Relaxed structures: P63/mmc MoTe2(0001) on C2/m As2Te3(001)

8 cells of MoTe2(0001) on 3 of As2Te3(001), with [14-50] along [1-30]; the film is strained by +3.3% and −1.8% in the plane and −0.4% along its normal. The learned potential PET-MAD placed the film on the substrate, for up to three pairs of terminations. DFT then relaxed up to 6 Å on each side of the interface, with the rest of the substrate held and the rest of the film rigid, and the same atoms of each slab alone.

The interface (36 As, 32 Mo and 118 Te atoms), relaxed in r2SCAN+rVV10:
186
Lattice="-6.0325 -7.3267 0 6.0325 -7.3267 0 0 0 71.68" pbc="T T F"
As -1.996 -7.676 7.678
As 2.025 -7.676 7.678
As 0.014 -0.349 7.678
Te 0.003 -12.551 8.525
Te -2.008 -5.224 8.525
Te 2.014 -5.224 8.525
Te -4.007 -8.746 9.115
Te 0.014 -8.746 9.115
Te 4.036 -8.746 9.115
As -4.025 -6.027 10.494
As -0.003 -6.027 10.494
As 4.018 -6.027 10.494
Te -2.01 -10.848 11.591
Te 2.012 -10.848 11.591
Te 0.001 -3.521 11.591
Te -0.002 -14.357 12.247
Te -2.012 -7.03 12.247
Te 2.009 -7.03 12.247
As 0 -11.829 13.343
As -2.011 -4.503 13.343
As 2.011 -4.503 13.343
Te -4.022 -9.211 14.803
Te 0 -9.211 14.803
Te 4.022 -9.211 14.803
Te -4.022 -5.407 15.274
Te 0 -5.407 15.274
Te 4.022 -5.407 15.274
As -2.011 -10.3 16.301
As 2.011 -10.3 16.301
As 0 -2.974 16.301
As 0 -14.109 17.555
As -2.011 -6.782 17.555
As 2.011 -6.782 17.555
Te 0 -11.675 18.581
Te -2.011 -4.349 18.581
Te 2.011 -4.349 18.581
Te -4.022 -7.872 19.052
Te 0 -7.872 19.052
Te 4.022 -7.872 19.052
As -4.022 -5.253 20.512
As 0 -5.253 20.512
As 4.022 -5.253 20.512
Te -2.011 -10.048 21.598
Te 2.011 -10.048 21.598
Te 0 -2.721 21.598
Te 0 -13.552 22.247
Te -2.011 -6.225 22.247
Te 2.011 -6.225 22.247
As 0 -11.02 23.333
As -2.011 -3.693 23.333
As 2.011 -3.693 23.333
Te -4.022 -8.401 24.792
Te 0 -8.401 24.792
Te 4.022 -8.401 24.792
Te -2.011 -11.924 25.264
Te 2.011 -11.924 25.264
Te 0 -4.597 25.264
As -2.011 -9.491 26.29
As 2.011 -9.491 26.29
As 0 -2.164 26.29
As 0 -13.299 27.544
As -2.011 -5.972 27.544
As 2.011 -5.972 27.544
Te 0 -10.866 28.571
Te -2.011 -3.539 28.571
Te 2.011 -3.539 28.571
Te -4.022 -7.062 29.042
Te 0 -7.062 29.042
Te 4.022 -7.062 29.042
As -2.011 -11.77 30.502
As 2.011 -11.77 30.502
As 0 -4.443 30.502
Te -2.012 -9.264 31.613
Te 2.006 -9.263 31.616
Te -0.005 -1.941 31.629
Te 0.002 -12.762 32.224
Te -2.043 -5.425 32.238
Te 2.034 -5.426 32.242
As -0.006 -10.26 33.333
As -2.017 -2.956 33.364
As 2.01 -2.963 33.37
Te -0.022 -7.531 34.446
Te -4.069 -7.56 34.749
Te 4.068 -7.552 34.705
Te -0.001 -3.847 35.259
Te -2.01 -11.025 35.36
Te 1.995 -10.992 35.379
As -1.936 -8.535 36.091
As 1.925 -8.491 36.067
As -0.012 -1.407 36.168
Te -0.118 -10.769 39.246
Te -3.131 -5.287 39.246
Te 2.894 -5.283 39.248
Te -0.125 -14.404 39.287
Te -3.167 -8.954 39.286
Te 2.932 -8.954 39.292
Te -0.116 -7.106 39.252
Te -0.122 -3.45 39.28
Mo 1.917 -10.789 41.04
Mo -1.101 -8.94 41.03
Mo 1.919 -7.111 41.04
Mo -1.108 -5.281 41.048
Mo -1.115 -12.583 41.053
Mo -4.119 -7.096 41.053
Mo 1.908 -3.472 41.057
Mo -1.077 -1.61 41.066
Te -0.117 -14.415 42.84
Te -0.119 -10.759 42.826
Te -3.136 -8.946 42.822
Te 2.899 -8.948 42.825
Te -0.12 -7.117 42.821
Te -3.135 -5.277 42.837
Te 2.893 -5.289 42.84
Te -0.12 -3.457 42.844
Te -1.066 -12.598 46.327
Te 1.951 -10.767 46.327
Te -1.065 -8.935 46.327
Te -4.082 -7.104 46.327
Te 1.951 -7.103 46.327
Te -1.065 -5.272 46.327
Te 1.951 -3.44 46.327
Te -1.065 -1.609 46.327
Mo -0.083 -14.431 48.114
Mo -0.083 -10.768 48.114
Mo -3.099 -8.936 48.114
Mo 2.934 -8.936 48.114
Mo -0.083 -7.104 48.114
Mo -3.099 -5.272 48.114
Mo 2.934 -5.272 48.114
Mo -0.083 -3.441 48.114
Te -1.066 -12.599 49.9
Te 1.95 -10.767 49.9
Te -1.066 -8.936 49.9
Te -4.082 -7.104 49.9
Te 1.95 -7.104 49.9
Te -1.066 -5.272 49.9
Te 1.95 -3.441 49.9
Te -1.066 -1.609 49.9
Te -0.094 -14.429 53.409
Te -0.094 -10.765 53.409
Te -3.11 -8.934 53.409
Te 2.922 -8.934 53.409
Te -0.094 -7.102 53.409
Te -3.11 -5.27 53.409
Te 2.922 -5.27 53.409
Te -0.094 -3.439 53.409
Mo -1.077 -12.596 55.196
Mo 1.939 -10.765 55.196
Mo -1.077 -8.933 55.196
Mo -4.093 -7.101 55.196
Mo 1.939 -7.101 55.196
Mo -1.077 -5.27 55.196
Mo 1.939 -3.438 55.196
Mo -1.077 -1.606 55.196
Te -0.092 -14.431 56.983
Te -0.092 -10.767 56.983
Te -3.108 -8.936 56.983
Te 2.924 -8.936 56.983
Te -0.092 -7.104 56.983
Te -3.108 -5.272 56.983
Te 2.925 -5.272 56.983
Te -0.092 -3.441 56.983
Te -1.049 -12.603 60.455
Te 1.967 -10.772 60.455
Te -1.049 -8.94 60.455
Te -4.065 -7.108 60.455
Te 1.967 -7.108 60.455
Te -1.049 -5.277 60.455
Te 1.967 -3.445 60.455
Te -1.049 -1.613 60.455
Mo -0.069 -14.436 62.239
Mo -0.069 -10.772 62.239
Mo -3.085 -8.941 62.239
Mo 2.947 -8.941 62.239
Mo -0.069 -7.109 62.239
Mo -3.085 -5.277 62.239
Mo 2.947 -5.277 62.239
Mo -0.069 -3.446 62.239
Te -1.05 -12.605 64.02
Te 1.966 -10.773 64.02
Te -1.05 -8.941 64.02
Te -4.067 -7.11 64.02
Te 1.966 -7.11 64.02
Te -1.05 -5.278 64.02
Te 1.966 -3.446 64.02
Te -1.05 -1.615 64.02

The strained slab of P63/mmc MoTe2(0001) alone (32 Mo and 64 Te atoms), relaxed in r2SCAN+rVV10:
96
Lattice="-6.0325 -7.3267 0 6.0325 -7.3267 0 0 0 38.4" pbc="T T F"
Te -0.131 -14.448 6.839
Te -0.132 -10.784 6.838
Te -3.148 -8.952 6.838
Te 2.885 -8.954 6.838
Te -0.131 -7.121 6.838
Te -3.148 -5.29 6.838
Te 2.885 -5.29 6.838
Te -0.131 -3.457 6.838
Mo -1.116 -12.613 8.621
Mo 1.9 -10.782 8.62
Mo -1.117 -8.949 8.62
Mo -4.133 -7.117 8.621
Mo 1.9 -7.118 8.621
Mo -1.116 -5.286 8.62
Mo 1.9 -3.454 8.62
Mo -1.116 -1.623 8.621
Te -0.134 -14.445 10.406
Te -0.134 -10.781 10.405
Te -3.149 -8.95 10.405
Te 2.883 -8.95 10.405
Te -0.133 -7.118 10.405
Te -3.148 -5.287 10.405
Te 2.883 -5.286 10.405
Te -0.132 -3.455 10.405
Te -1.077 -12.62 13.87
Te 1.939 -10.788 13.87
Te -1.077 -8.957 13.87
Te -4.093 -7.125 13.87
Te 1.939 -7.125 13.87
Te -1.077 -5.293 13.87
Te 1.939 -3.462 13.87
Te -1.077 -1.63 13.87
Mo -0.094 -14.452 15.656
Mo -0.094 -10.789 15.656
Mo -3.11 -8.957 15.656
Mo 2.922 -8.957 15.656
Mo -0.094 -7.126 15.656
Mo -3.11 -5.294 15.656
Mo 2.922 -5.294 15.656
Mo -0.094 -3.462 15.656
Te -1.078 -12.62 17.442
Te 1.939 -10.789 17.442
Te -1.078 -8.957 17.442
Te -4.094 -7.125 17.442
Te 1.939 -7.125 17.442
Te -1.078 -5.294 17.442
Te 1.939 -3.462 17.442
Te -1.078 -1.631 17.442
Te -0.106 -14.45 20.951
Te -0.105 -10.787 20.951
Te -3.122 -8.955 20.951
Te 2.911 -8.955 20.951
Te -0.106 -7.123 20.951
Te -3.122 -5.292 20.951
Te 2.911 -5.292 20.951
Te -0.105 -3.46 20.951
Mo -1.089 -12.618 22.738
Mo 1.928 -10.786 22.738
Mo -1.089 -8.954 22.738
Mo -4.105 -7.123 22.738
Mo 1.928 -7.123 22.738
Mo -1.089 -5.291 22.738
Mo 1.928 -3.459 22.738
Mo -1.089 -1.628 22.738
Te -0.103 -14.452 24.525
Te -0.103 -10.789 24.525
Te -3.12 -8.957 24.525
Te 2.913 -8.957 24.525
Te -0.103 -7.125 24.525
Te -3.12 -5.294 24.525
Te 2.913 -5.294 24.525
Te -0.103 -3.462 24.525
Te -1.061 -12.625 27.997
Te 1.956 -10.793 27.997
Te -1.061 -8.961 27.997
Te -4.077 -7.13 27.997
Te 1.956 -7.13 27.997
Te -1.061 -5.298 27.997
Te 1.956 -3.466 27.997
Te -1.061 -1.635 27.997
Mo -0.081 -14.457 29.781
Mo -0.081 -10.794 29.781
Mo -3.097 -8.962 29.781
Mo 2.935 -8.962 29.781
Mo -0.081 -7.131 29.781
Mo -3.097 -5.299 29.781
Mo 2.936 -5.299 29.781
Mo -0.081 -3.467 29.781
Te -1.062 -12.626 31.562
Te 1.954 -10.795 31.562
Te -1.062 -8.963 31.562
Te -4.078 -7.131 31.562
Te 1.954 -7.131 31.562
Te -1.062 -5.3 31.562
Te 1.954 -3.468 31.562
Te -1.062 -1.636 31.562
